Relaxed structures: Pnma NaMgF3(101) on Fm-3m RbBr(100)

2 cells of NaMgF3(101) on 5 of RbBr(100), with [11-1] along [01-3]; the film is strained by +1.5% and +1.2% in the plane and −0.6% along its normal. The learned potential PET-MAD placed the film on the substrate, for up to three pairs of terminations. DFT then relaxed up to 6 Å on each side of the interface, with the rest of the substrate held and the rest of the film rigid, and the same atoms of each slab alone.

The interface (30 Br, 120 F, 40 Mg, 40 Na and 30 Rb atoms), relaxed in r2SCAN+rVV10:
260
Lattice="4.8483 9.6966 0 -9.6966 4.8483 0 0 0 50.4" pbc="T T F"
Rb -2.424 2.425 6.673
Br -4.849 4.847 6.672
Br -0.001 4.847 6.672
Rb -7.272 7.273 6.673
Rb -2.424 7.273 6.673
Rb 2.424 7.273 6.673
Br -4.85 9.696 6.672
Br -0.001 9.696 6.672
Br 4.847 9.696 6.672
Rb -2.424 12.121 6.673
Br -2.429 2.424 10.095
Rb -9.685 4.857 10.087
Rb -4.837 4.857 10.087
Rb 0.011 4.857 10.087
Br -7.277 7.273 10.095
Br -2.429 7.273 10.095
Br 2.419 7.273 10.095
Rb -4.837 9.705 10.087
Rb 0.011 9.705 10.087
Br -2.429 12.121 10.095
Br 0 0 13.527
Rb -2.424 2.424 13.527
Br -4.848 4.848 13.527
Br 0 4.848 13.527
Rb -7.272 7.272 13.527
Rb -2.424 7.272 13.527
Rb 2.424 7.272 13.527
Br -4.848 9.697 13.527
Br 0 9.697 13.527
Rb -2.424 12.121 13.527
Rb 0 0 16.955
Br -2.424 2.424 16.955
Rb -4.848 4.848 16.955
Rb 0 4.848 16.955
Br -7.272 7.272 16.955
Br -2.424 7.272 16.955
Br 2.424 7.272 16.955
Rb -4.848 9.697 16.955
Rb 0 9.697 16.955
Br -2.424 12.121 16.955
Rb -7.313 7.219 20.271
Br -4.875 9.619 20.315
Rb -2.438 2.445 20.44
Br -4.888 4.807 20.431
Br 0.007 4.855 20.365
Rb 2.444 7.244 20.415
Br 4.811 9.661 20.357
Rb -2.451 12.038 20.369
Rb -2.418 7.236 20.475
Br 0.035 9.662 20.492
Br -7.474 7.144 23.531
Rb -0.168 0.129 23.735
Rb -4.899 9.267 23.668
Br -2.655 11.644 23.703
Rb 0.235 5.055 23.783
Br -2.45 2.755 23.915
Rb -5.313 4.482 23.902
Br 2.728 7.3 23.923
Br -2.311 7.192 24.006
Rb 0.104 9.709 24.118
F -5.394 8.065 26.189
F 1.831 10.329 26.245
F -0.509 11.877 26.2
F 1.784 4.607 26.282
F -6.455 5.402 26.299
F 0.673 7.802 26.343
F -0.813 5.437 26.467
Mg -2.336 11.126 26.539
Mg -3.454 2.512 26.601
Mg -1.222 7.375 26.642
F -3.138 12.884 26.567
Mg 2.468 8.55 26.656
F -1.554 9.331 26.666
F -4.004 4.469 26.829
Mg -4.814 6.319 26.794
F 4.315 9.39 26.819
Mg -6.071 9.788 26.797
Mg 0.125 3.779 26.895
Mg -8.288 5.046 26.854
F -4.167 10.353 26.854
F 0.946 2.044 27.028
F -1.627 2.97 27.179
F 3.198 6.811 27.189
F -3.053 6.993 27.222
Na -5.829 3.698 28.237
Na -4.593 12.279 28.336
Na -2.285 5.029 28.373
Na 1.288 6.359 28.376
F -3.842 2.127 28.514
F -2.095 11.396 28.519
Na -1.38 1.192 28.631
F -5.332 6.425 28.619
F -0.741 7.251 28.569
Na -3.773 8.668 28.648
F 2.029 8.86 28.552
F -6.203 9.262 28.617
Na -0.153 9.763 28.586
F 0.403 4.297 28.694
F -7.865 4.791 28.683
Na -7.389 7.34 28.942
F 0.37 1.855 30.008
F -2.027 9.134 30
F -1.941 3.525 30.104
F -2.911 6.395 30.127
F 4.37 8.847 30.059
F -4.349 10.753 30.056
F -4.683 4.21 30.185
F 2.607 6.627 30.219
Mg -3.631 2.533 30.455
Mg -0.012 3.754 30.511
Mg -8.483 4.956 30.511
Mg -4.846 6.176 30.497
Mg -1.226 7.39 30.474
Mg 2.424 8.603 30.472
Mg -6.051 9.798 30.498
Mg -2.408 11.014 30.459
F -4.987 8.141 30.73
F 2.284 10.572 30.686
F 0.499 8.323 30.837
F -0.485 11.291 30.838
F 1.944 3.99 30.883
F -6.785 5.925 30.899
F -2.824 12.892 30.943
F -0.387 5.651 30.957
Na -2.337 4.99 32.113
Na -4.761 12.262 32.113
Na -5.871 3.808 32.22
Na 1.401 6.232 32.22
F -3.459 3.004 32.383
F -0.292 3.241 32.359
F -9.019 5.191 32.358
F -4.428 5.902 32.385
F -1.747 7.615 32.358
F 2.844 8.326 32.385
F -5.883 10.277 32.383
F -2.716 10.514 32.359
Na -7.58 7.285 32.524
Na -0.307 9.709 32.524
Na -1.415 1.255 32.631
Na -3.839 8.527 32.631
F -5.782 7.883 33.777
F 1.49 10.307 33.777
F 1.584 4.666 33.883
F -6.665 5.173 33.887
F 0.607 7.598 33.887
F -0.84 11.939 33.883
F -1.164 5.38 34.008
F -3.589 12.652 34.008
Mg -3.754 2.496 34.251
Mg -0.118 3.709 34.252
Mg -8.601 4.921 34.252
Mg -4.965 6.133 34.252
Mg -1.329 7.345 34.252
Mg 2.307 8.557 34.252
Mg -6.178 9.769 34.251
Mg -2.542 10.981 34.252
F 0.928 2.037 34.497
F -1.496 9.309 34.497
F -1.817 2.749 34.62
F -3.264 7.091 34.619
F 4.009 9.515 34.619
F -4.241 10.022 34.62
F -4.15 4.382 34.725
F 3.122 6.807 34.725
Na -6.09 3.738 35.874
Na 1.182 6.163 35.874
Na -2.353 4.981 35.981
Na -4.777 12.253 35.981
F 0.06 4.177 36.144
F -8.182 4.65 36.146
F -5.501 6.364 36.119
F -0.91 7.074 36.146
F 1.772 8.788 36.119
F -6.47 9.262 36.12
F -2.364 11.45 36.144
F 0.802 11.687 36.12
Na -1.637 1.185 36.285
Na -4.061 8.458 36.285
Na -7.593 7.276 36.392
Na -0.32 9.7 36.392
F 0.161 1.783 37.538
F -2.264 9.055 37.538
F -2.17 3.415 37.644
F -3.147 6.346 37.648
F 4.126 8.77 37.648
F -4.594 10.687 37.644
F -4.918 4.129 37.769
F 2.354 6.553 37.769
Mg -3.872 2.458 38.013
Mg -0.235 3.669 38.012
Mg -8.719 4.882 38.013
Mg -5.083 6.094 38.013
Mg -1.446 7.306 38.013
Mg 2.19 8.518 38.013
Mg -6.296 9.73 38.013
Mg -2.659 10.942 38.012
F -5.25 8.058 38.258
F 2.023 10.482 38.258
F 1.702 3.922 38.381
F -7.017 5.839 38.38
F 0.255 8.263 38.38
F -0.722 11.195 38.381
F -0.632 5.555 38.486
F -3.056 12.828 38.486
Na -2.577 4.908 39.619
Na -5.001 12.18 39.619
Na -6.12 3.727 39.744
Na 1.153 6.152 39.744
F -3.709 2.924 39.925
F -0.52 3.163 39.884
F -9.247 5.118 39.885
F -4.673 5.82 39.926
F -1.975 7.543 39.885
F 2.599 8.244 39.926
F -6.134 10.197 39.925
F -2.944 10.436 39.884
Na -7.786 7.213 40.036
Na -0.513 9.637 40.036
Na -1.638 1.177 40.146
Na -4.062 8.45 40.146
F 1.364 4.602 41.432
F -6.88 5.094 41.434
F 0.392 7.519 41.434
F -5.995 7.811 41.374
F 1.278 10.236 41.374
F -1.06 11.874 41.432
F -1.357 5.316 41.471
F -3.781 12.589 41.471
Mg -3.996 2.453 41.818
Mg -0.333 3.635 41.787
Mg -8.817 4.851 41.788
Mg -5.186 6.024 41.818
Mg -1.545 7.275 41.788
Mg 2.087 8.448 41.818
Mg -6.42 9.726 41.818
Mg -2.757 10.908 41.787
F 0.694 1.959 41.995
F -1.731 9.232 41.995
F -2.054 2.7 42.157
F -3.484 6.994 42.156
F 3.788 9.418 42.156
F -4.478 9.972 42.157
F -4.341 4.321 42.347
F 2.932 6.746 42.347
Na -6.382 3.634 43.429
Na -2.39 4.973 43.43
Na 0.891 6.059 43.429
Na -4.814 12.245 43.43
Na -4.601 8.277 43.635
Na 2.671 10.701 43.635
F -0.214 4.048 43.687
F -8.475 4.59 43.687
F -5.672 6.296 43.703
F -1.202 7.014 43.687
Na -7.711 7.236 43.724
F 1.6 8.72 43.703
F -6.652 9.216 43.703
Na -0.439 9.66 43.724
F -2.638 11.321 43.687
F 0.621 11.641 43.703

The strained slab of Pnma NaMgF3(101) alone (120 F, 40 Mg and 40 Na atoms), relaxed in r2SCAN+rVV10:
200
Lattice="4.8483 9.6966 0 -9.6966 4.8483 0 0 0 30.72" pbc="T T F"
F -5.385 8.008 6.594
F 1.886 10.432 6.595
F 1.833 4.572 6.747
F -6.52 5.393 6.746
F 0.752 7.818 6.746
F -0.591 11.844 6.746
F -0.786 5.501 6.83
F -3.211 12.773 6.829
Mg -3.576 2.479 7.121
Mg -4.831 6.245 7.122
Mg 2.442 8.669 7.121
Mg -5.999 9.752 7.12
Mg 0.11 3.805 7.166
Mg -8.358 4.971 7.166
Mg -1.086 7.395 7.166
Mg -2.314 11.078 7.165
F 0.861 2.01 7.307
F -4.037 4.417 7.343
F 3.236 6.842 7.34
F -1.564 9.282 7.305
F -1.693 3.028 7.397
F -2.995 6.936 7.399
F 4.277 9.36 7.398
F -4.117 10.3 7.396
Na -5.878 3.801 8.681
Na -2.246 5.012 8.738
Na 1.396 6.225 8.678
Na -4.672 12.287 8.736
Na -1.341 1.276 9.007
F -3.803 2.057 8.988
F 0.32 4.233 9.033
F -7.933 4.752 9.033
F -5.265 6.444 8.989
F -0.659 7.179 9.033
Na -3.764 8.549 9.005
F 2.008 8.867 8.988
F -6.227 9.331 8.987
F -2.103 11.505 9.033
Na -7.402 7.336 9.194
Na -0.13 9.757 9.189
F 0.39 1.851 10.401
F -2.034 9.123 10.401
F -1.937 3.504 10.496
F -2.903 6.403 10.499
F 4.369 8.828 10.499
F -4.361 10.777 10.496
F -4.673 4.203 10.602
F 2.599 6.627 10.602
Mg -3.624 2.523 10.887
Mg -0.003 3.744 10.896
Mg -8.484 4.948 10.896
Mg -4.842 6.176 10.888
Mg -1.211 7.372 10.896
Mg 2.431 8.6 10.888
Mg -6.048 9.796 10.887
Mg -2.427 11.016 10.896
F -4.983 8.14 11.121
F 2.29 10.564 11.121
F 1.943 3.995 11.261
F -6.778 5.916 11.262
F 0.495 8.339 11.262
F -0.482 11.268 11.262
F -0.39 5.63 11.383
F -2.814 12.903 11.383
Na -2.333 4.983 12.518
Na -4.757 12.255 12.518
Na -5.868 3.801 12.626
Na 1.405 6.225 12.626
F -3.455 2.997 12.789
F -0.289 3.234 12.765
F -9.016 5.184 12.764
F -4.425 5.895 12.791
F -1.743 7.608 12.764
F 2.848 8.319 12.791
F -5.879 10.27 12.789
F -2.713 10.507 12.765
Na -7.576 7.278 12.93
Na -0.304 9.702 12.93
Na -1.411 1.248 13.037
Na -3.836 8.52 13.037
F -5.779 7.876 14.183
F 1.494 10.3 14.183
F 1.587 4.659 14.288
F -6.662 5.166 14.293
F 0.611 7.591 14.293
F -0.837 11.932 14.288
F -1.161 5.373 14.414
F -3.585 12.646 14.414
Mg -3.75 2.489 14.656
Mg -0.115 3.702 14.658
Mg -8.598 4.914 14.658
Mg -4.962 6.126 14.658
Mg -1.325 7.338 14.658
Mg 2.311 8.55 14.658
Mg -6.175 9.762 14.656
Mg -2.539 10.974 14.658
F 0.932 2.03 14.903
F -1.493 9.302 14.903
F -1.813 2.742 15.026
F -3.26 7.083 15.025
F 4.012 9.508 15.025
F -4.237 10.015 15.026
F -4.147 4.375 15.13
F 3.126 6.8 15.13
Na -6.087 3.731 16.28
Na 1.185 6.156 16.28
Na -2.349 4.974 16.387
Na -4.774 12.246 16.387
F -5.497 6.357 16.525
F 1.775 8.781 16.525
F -6.467 9.255 16.526
F 0.806 11.68 16.526
F 0.064 4.17 16.55
F -8.179 4.643 16.552
F -0.906 7.067 16.552
F -2.361 11.443 16.55
Na -1.634 1.178 16.691
Na -4.058 8.451 16.691
Na -7.589 7.269 16.798
Na -0.317 9.693 16.798
F 0.164 1.776 17.944
F -2.26 9.048 17.944
F -2.167 3.408 18.049
F -4.591 10.68 18.049
F -3.143 6.339 18.054
F 4.129 8.763 18.054
F -4.915 4.122 18.175
F 2.358 6.546 18.175
Mg -3.869 2.451 18.419
Mg -0.232 3.662 18.418
Mg -8.715 4.875 18.419
Mg -5.079 6.087 18.419
Mg -1.443 7.299 18.419
Mg 2.193 8.511 18.419
Mg -6.293 9.723 18.419
Mg -2.656 10.935 18.418
F -5.246 8.051 18.664
F 2.026 10.475 18.664
F 1.706 3.915 18.787
F -7.014 5.832 18.786
F 0.258 8.256 18.786
F -0.719 11.188 18.787
F -0.628 5.548 18.892
F -3.052 12.821 18.892
Na -2.574 4.901 20.025
Na -4.998 12.173 20.025
Na -6.116 3.72 20.15
Na 1.156 6.144 20.15
F -3.706 2.917 20.331
F -0.517 3.156 20.29
F -9.244 5.111 20.291
F -4.67 5.813 20.332
F -1.971 7.536 20.291
F 2.603 8.237 20.332
F -6.13 10.19 20.331
F -2.941 10.429 20.29
Na -7.782 7.206 20.441
Na -0.51 9.63 20.441
Na -1.634 1.171 20.551
Na -4.058 8.443 20.551
F 1.367 4.595 21.838
F -6.877 5.087 21.84
F 0.396 7.512 21.84
F -5.991 7.804 21.78
F 1.281 10.229 21.78
F -1.057 11.867 21.838
F -1.354 5.309 21.877
F -3.778 12.582 21.877
Mg -3.993 2.446 22.224
Mg -0.33 3.628 22.193
Mg -8.814 4.844 22.194
Mg -5.182 6.017 22.224
Mg -1.541 7.268 22.194
Mg 2.09 8.441 22.224
Mg -6.417 9.719 22.224
Mg -2.754 10.901 22.193
F 0.697 1.952 22.401
F -1.727 9.225 22.401
F -2.05 2.693 22.563
F -3.48 6.987 22.562
F 3.792 9.411 22.562
F -4.474 9.965 22.563
F -4.337 4.314 22.752
F 2.935 6.739 22.752
Na -6.378 3.627 23.835
Na -2.386 4.965 23.836
Na 0.894 6.052 23.835
Na -4.81 12.238 23.836
Na -4.598 8.27 24.041
Na 2.675 10.694 24.041
F -0.211 4.041 24.092
F -8.471 4.583 24.093
F -5.669 6.289 24.109
F -1.199 7.007 24.093
Na -7.708 7.229 24.13
F 1.604 8.713 24.109
F -6.648 9.21 24.109
Na -0.436 9.653 24.13
F -2.635 11.314 24.092
F 0.624 11.634 24.109

The interface (30 Br, 120 F, 40 Mg, 40 Na and 30 Rb atoms), relaxed in r2SCAN+rVV10:
260
Lattice="4.8483 9.6966 0 -9.6966 4.8483 0 0 0 50.4" pbc="T T F"
Rb -2.424 2.425 6.52
Br -4.849 4.847 6.52
Br -0.001 4.847 6.52
Rb -7.272 7.273 6.52
Rb -2.424 7.273 6.52
Rb 2.424 7.273 6.52
Br -4.85 9.696 6.52
Br -0.001 9.696 6.52
Br 4.847 9.696 6.52
Rb -2.424 12.121 6.52
Br -2.429 2.424 9.942
Rb -9.685 4.857 9.935
Rb -4.837 4.857 9.935
Rb 0.011 4.857 9.935
Br -7.277 7.273 9.942
Br -2.429 7.273 9.942
Br 2.419 7.273 9.942
Rb -4.837 9.705 9.935
Rb 0.011 9.705 9.935
Br -2.429 12.121 9.942
Br 0 0 13.374
Rb -2.424 2.424 13.374
Br -4.848 4.848 13.374
Br 0 4.848 13.374
Rb -7.272 7.272 13.374
Rb -2.424 7.272 13.374
Rb 2.424 7.272 13.374
Br -4.848 9.697 13.374
Br 0 9.697 13.374
Rb -2.424 12.121 13.374
Rb 0 0 16.802
Br -2.424 2.424 16.802
Rb -4.848 4.848 16.802
Rb 0 4.848 16.802
Br -7.272 7.272 16.802
Br -2.424 7.272 16.802
Br 2.424 7.272 16.802
Rb -4.848 9.697 16.802
Rb 0 9.697 16.802
Br -2.424 12.121 16.802
Br -0.024 0.061 20.17
Br -4.877 4.895 20.228
Rb -2.426 7.314 20.177
Br -4.879 9.746 20.223
Rb -2.445 12.155 20.16
Rb -2.454 2.486 20.265
Br 0.005 4.875 20.331
Rb -7.274 7.321 20.267
Rb 2.395 7.323 20.289
Br -0.008 9.753 20.26
Rb -0.014 0.061 23.524
Br -2.424 7.385 23.462
Br -2.548 12.265 23.476
Br -2.575 2.436 23.707
Rb -4.932 4.893 23.662
Rb -4.754 9.808 23.672
Br -7.19 7.326 23.771
Br 2.48 7.423 23.785
Rb -0.193 9.896 23.762
Rb 0.062 5.002 23.871
F -6.316 4.599 26.317
Na -8.787 6.582 26.255
F -3.709 9.379 26.26
Na 2.593 10.167 26.308
F -0.674 11.261 26.298
F -5.004 14.191 26.305
F 1.401 4.114 26.437
F -2.837 6.292 26.442
F 0.313 6.877 26.409
Na -4.906 7.405 26.415
Na -1.746 8.2 26.396
F -1.136 2.485 26.523
Na 2.638 6.213 26.518
Na -2.747 12.321 26.476
Na -4.248 3.483 26.669
Na -0.672 4.883 26.946
F -4.958 11.576 27.544
F 2.422 8.33 27.76
F -5.857 8.885 27.869
F 1.483 11.241 27.941
F -2.584 4.214 28.018
F -7.56 6.667 28.038
F -0.38 9.028 28.021
F -4.885 5.99 28.121
Mg -4.144 9.845 28.137
Mg -5.296 13.442 28.143
Mg -6.523 4.955 28.242
Mg -0.491 10.979 28.225
Mg 0.685 7.403 28.264
Mg -7.767 8.646 28.297
Mg -1.667 2.517 28.374
Mg -2.962 6.118 28.357
F -5.509 3.25 28.544
F -2.451 10.799 28.488
F -3.361 13.663 28.498
F 1.743 5.758 28.571
F -3.282 8.076 28.644
F -1.03 6.434 28.703
F -0.871 0.754 28.753
F 0.017 3.492 28.784
Na -5.265 7.427 29.921
Na 2.025 9.84 29.925
Na -8.757 6.228 30.025
Na -1.546 8.659 30.024
F -4.611 10.05 30.096
F -5.579 12.931 30.088
F -2.259 2.702 30.202
F -6.439 5.403 30.178
F -3.212 5.666 30.211
F 0.907 7.87 30.168
F -7.307 8.362 30.189
F -0.11 10.721 30.158
Na -3.187 12.138 30.262
Na -4.325 3.667 30.421
Na -0.789 4.888 30.377
Na 2.98 6.108 30.433
F 1.011 5.456 31.585
F -1.413 12.729 31.585
F 0.128 2.747 31.695
F -8.592 4.664 31.691
F -1.319 7.088 31.691
F -2.296 10.019 31.695
F -4.068 7.802 31.816
F 3.205 10.226 31.816
Mg -1.808 2.494 32.06
Mg 1.828 3.707 32.06
Mg -6.657 4.918 32.059
Mg -3.021 6.131 32.06
Mg 0.615 7.343 32.059
Mg 4.251 8.555 32.06
Mg -4.232 9.767 32.06
Mg -0.596 10.979 32.06
F -1.975 4.458 32.305
F -4.399 11.731 32.305
F -3.743 2.24 32.428
F -4.72 5.171 32.428
F 2.553 7.596 32.428
F -6.167 9.512 32.428
F -7.053 6.804 32.533
F 0.219 9.228 32.533
Na -8.994 6.16 33.682
Na -1.721 8.585 33.682
Na -5.256 7.403 33.789
Na 2.016 9.827 33.789
F 1.293 3.938 33.928
F -6.949 4.412 33.928
F 0.323 6.836 33.928
F -1.132 11.21 33.928
F -1.389 2.224 33.954
F -2.843 6.599 33.953
F 4.429 9.023 33.953
F -3.813 9.496 33.954
Na -4.54 3.607 34.093
Na 2.732 6.031 34.093
Na -0.799 4.85 34.2
Na -3.224 12.122 34.2
F -2.743 4.205 35.346
F -5.167 11.477 35.346
F -5.073 5.837 35.452
F 2.199 8.261 35.452
F -6.05 8.768 35.456
F 1.222 11.192 35.456
F -7.822 6.551 35.577
F -0.549 8.975 35.577
Mg -1.926 2.455 35.821
Mg 1.711 3.667 35.821
Mg -6.775 4.879 35.822
Mg -3.139 6.091 35.82
Mg 0.497 7.304 35.822
Mg 4.134 8.515 35.82
Mg -4.35 9.728 35.821
Mg -0.714 10.94 35.821
F -5.729 3.207 36.066
F 1.544 5.631 36.066
F -0.224 3.413 36.189
F -1.201 6.344 36.189
F -2.648 10.685 36.189
F -3.625 13.617 36.189
F -1.111 0.705 36.294
F -3.535 7.977 36.294
Na -5.475 7.333 37.443
Na 1.797 9.757 37.443
Na -9.01 6.151 37.55
Na -1.737 8.575 37.55
F -2.461 2.686 37.689
F -6.597 5.348 37.714
F -3.431 5.585 37.689
F 0.675 7.772 37.714
F 3.842 8.009 37.689
F -7.567 8.245 37.715
F -4.885 9.959 37.689
F -0.294 10.669 37.715
Na -1.022 4.78 37.854
Na -3.446 12.052 37.854
Na -4.553 3.598 37.961
Na 2.719 6.023 37.961
F 0.773 5.376 39.098
F -1.651 12.648 39.098
F -0.109 2.667 39.222
F -8.829 4.584 39.218
F -1.557 7.008 39.218
F -2.533 9.94 39.222
F -4.322 7.717 39.349
F 2.95 10.141 39.349
Mg -2.046 2.408 39.587
Mg 1.597 3.634 39.579
Mg -6.885 4.838 39.578
Mg -3.264 6.056 39.587
Mg 0.387 7.263 39.578
Mg 4.008 8.48 39.587
Mg -4.471 9.681 39.587
Mg -0.827 10.906 39.579
F -2.217 4.378 39.876
F -4.641 11.651 39.876
F -3.983 2.176 39.974
F -4.953 5.08 39.978
F 2.32 7.504 39.978
F -6.407 9.448 39.974
F -7.277 6.732 40.075
F -0.004 9.156 40.075
Na 0.514 1.246 41.28
Na -1.911 8.518 41.28
F 1.051 3.836 41.444
F -7.208 4.353 41.445
F 0.065 6.777 41.445
F -1.373 11.108 41.444
F -1.635 2.132 41.487
F -3.099 6.526 41.487
Na -5.536 7.312 41.453
F 4.173 8.95 41.487
F -4.059 9.404 41.487
Na 1.737 9.736 41.453
Na -4.664 3.561 41.741
Na 2.609 5.985 41.741
Na -1.012 4.779 41.811
Na -3.436 12.051 41.811
F -2.864 4.165 43.15
F -5.207 5.556 43.096
F 2.066 7.98 43.096
F -6.326 8.919 43.098
F 0.946 11.343 43.098
F -5.288 11.437 43.15
F -7.764 6.572 43.194
F -0.491 8.996 43.194
Mg -2.065 2.337 43.35
Mg 1.462 3.61 43.31
Mg -7.01 4.779 43.309
Mg 0.262 7.204 43.309
Mg -4.489 9.609 43.35
Mg -0.962 10.883 43.31
Mg -3.323 6.105 43.35
Mg 3.949 8.529 43.35
F -6.121 3.08 43.658
F -0.377 3.191 43.728
F 1.152 5.504 43.658
F -1.462 6.438 43.73
F -2.801 10.463 43.728
F -3.886 13.71 43.73
F -3.936 7.847 43.887
F 3.336 10.271 43.887

The strained slab of Pnma NaMgF3(101) alone (120 F, 40 Mg and 40 Na atoms), relaxed in r2SCAN+rVV10:
200
Lattice="4.8483 9.6966 0 -9.6966 4.8483 0 0 0 30.72" pbc="T T F"
F -1.199 2.303 6.624
F 1.567 4.02 6.636
F -6.698 4.54 6.636
Na -8.861 6.203 6.581
F -2.659 6.656 6.622
F 0.572 6.965 6.636
Na -1.585 8.62 6.58
F -3.62 9.573 6.624
F -0.855 11.295 6.636
F -5.084 13.933 6.622
Na -4.706 7.599 6.687
Na 2.564 10.024 6.687
Na -4.519 3.632 6.873
Na -0.523 4.953 6.874
Na 2.754 6.055 6.872
Na -2.943 12.226 6.875
F -2.553 4.275 7.982
F -4.977 11.548 7.979
F -4.843 5.901 8.156
F 2.429 8.325 8.156
F -5.831 8.874 8.159
F 1.441 11.297 8.162
F -7.594 6.639 8.328
F -0.322 9.063 8.327
Mg -1.702 2.572 8.498
Mg -6.562 4.962 8.528
Mg -2.897 6.147 8.499
Mg 0.71 7.386 8.528
Mg -7.773 8.6 8.525
Mg -4.126 9.844 8.496
Mg -0.5 11.024 8.526
Mg -5.321 13.42 8.498
F -5.533 3.286 8.839
F 1.74 5.71 8.838
F -0.901 0.786 8.949
F -0.011 3.503 8.899
F -0.987 6.423 8.9
F -3.326 8.057 8.948
F -2.435 10.775 8.899
F -3.411 13.696 8.9
Na -5.254 7.42 10.165
Na 2.019 9.842 10.165
Na -8.81 6.231 10.275
Na -1.539 8.655 10.275
F -2.22 2.776 10.396
F -6.37 5.436 10.433
F -3.191 5.674 10.396
F 0.902 7.859 10.433
F -7.337 8.337 10.433
F -4.645 10.047 10.395
F -0.065 10.759 10.433
F -5.615 12.947 10.395
Na -0.769 4.871 10.575
Na -3.193 12.144 10.574
Na -4.313 3.688 10.694
Na 2.959 6.11 10.692
F 1.012 5.466 11.832
F -1.412 12.739 11.832
F 0.129 2.757 11.942
F -8.591 4.674 11.938
F -1.319 7.098 11.938
F -2.295 10.029 11.942
F -4.067 7.812 12.063
F 3.206 10.236 12.063
Mg -1.807 2.504 12.308
Mg 1.829 3.716 12.307
Mg -6.656 4.928 12.306
Mg -3.021 6.141 12.308
Mg 0.616 7.353 12.306
Mg 4.252 8.565 12.308
Mg -4.231 9.777 12.308
Mg -0.595 10.989 12.307
F -1.974 4.468 12.552
F -4.398 11.741 12.552
F -3.742 2.25 12.675
F -4.719 5.181 12.676
F 2.554 7.606 12.676
F -6.166 9.522 12.675
F -7.053 6.814 12.78
F 0.22 9.238 12.78
Na -8.993 6.17 13.929
Na -1.72 8.595 13.929
Na -5.255 7.413 14.036
Na 2.017 9.837 14.036
F -1.388 2.234 14.201
F 1.294 3.948 14.175
F -6.948 4.422 14.175
F -2.842 6.609 14.2
F 0.324 6.846 14.175
F 4.43 9.033 14.2
F -3.812 9.506 14.201
F -1.131 11.22 14.175
Na -4.54 3.617 14.34
Na 2.733 6.041 14.34
Na -0.799 4.86 14.447
Na -3.223 12.132 14.447
F -2.742 4.215 15.594
F -5.166 11.487 15.594
F -5.072 5.847 15.699
F 2.2 8.271 15.699
F -6.049 8.778 15.703
F 1.223 11.202 15.703
F -7.821 6.561 15.824
F -0.548 8.985 15.824
Mg -1.925 2.465 16.068
Mg 1.711 3.677 16.069
Mg -6.775 4.889 16.069
Mg -3.138 6.101 16.067
Mg 0.498 7.314 16.069
Mg 4.135 8.525 16.067
Mg -4.349 9.738 16.068
Mg -0.713 10.95 16.069
F -5.728 3.217 16.314
F 1.544 5.641 16.314
F -0.223 3.423 16.436
F -1.2 6.354 16.437
F -2.647 10.695 16.436
F -3.624 13.627 16.437
F -1.11 0.715 16.541
F -3.534 7.987 16.541
Na -5.474 7.343 17.69
Na 1.798 9.767 17.69
Na -9.009 6.161 17.797
Na -1.737 8.585 17.797
F -2.46 2.696 17.936
F -3.43 5.595 17.936
F 3.843 8.019 17.936
F -4.885 9.969 17.936
F -6.596 5.358 17.961
F 0.676 7.782 17.961
F -7.566 8.255 17.962
F -0.294 10.679 17.962
Na -1.021 4.79 18.102
Na -3.445 12.062 18.102
Na -4.553 3.608 18.209
Na 2.72 6.033 18.209
F 0.774 5.386 19.345
F -1.65 12.658 19.345
F -0.108 2.677 19.47
F -8.828 4.594 19.466
F -1.556 7.018 19.466
F -2.533 9.95 19.47
F -4.321 7.727 19.596
F 2.951 10.151 19.596
Mg -2.046 2.418 19.834
Mg 1.598 3.644 19.826
Mg -6.884 4.849 19.826
Mg -3.263 6.066 19.835
Mg 0.388 7.273 19.826
Mg 4.009 8.49 19.835
Mg -4.47 9.691 19.834
Mg -0.826 10.916 19.826
F -2.216 4.388 20.123
F -4.64 11.661 20.123
F -3.982 2.186 20.222
F -4.952 5.09 20.225
F 2.32 7.514 20.225
F -6.407 9.458 20.222
F -7.276 6.742 20.323
F -0.003 9.166 20.323
Na 0.514 1.256 21.527
Na -1.91 8.528 21.527
F -1.634 2.142 21.735
F 1.052 3.846 21.692
F -7.207 4.363 21.692
F -3.098 6.536 21.734
F 0.065 6.787 21.692
Na -5.535 7.322 21.701
F 4.174 8.96 21.734
F -4.058 9.414 21.735
Na 1.738 9.746 21.701
F -1.372 11.118 21.692
Na -4.663 3.571 21.988
Na 2.61 5.995 21.988
Na -1.011 4.789 22.058
Na -3.435 12.061 22.058
F -5.206 5.566 23.343
F 2.067 7.99 23.343
F -6.325 8.929 23.345
F 0.947 11.353 23.345
F -2.863 4.175 23.397
F -7.763 6.582 23.441
F -0.491 9.006 23.441
F -5.287 11.447 23.397
Mg -2.064 2.347 23.597
Mg 1.462 3.62 23.558
Mg -7.009 4.789 23.557
Mg -3.323 6.115 23.598
Mg 0.263 7.214 23.557
Mg 3.95 8.539 23.598
Mg -4.489 9.619 23.597
Mg -0.962 10.893 23.558
F -6.12 3.09 23.906
F 1.153 5.514 23.906
F -0.377 3.201 23.976
F -1.461 6.448 23.977
F -2.801 10.473 23.976
F -3.885 13.72 23.977
F -3.936 7.857 24.134
F 3.337 10.281 24.134
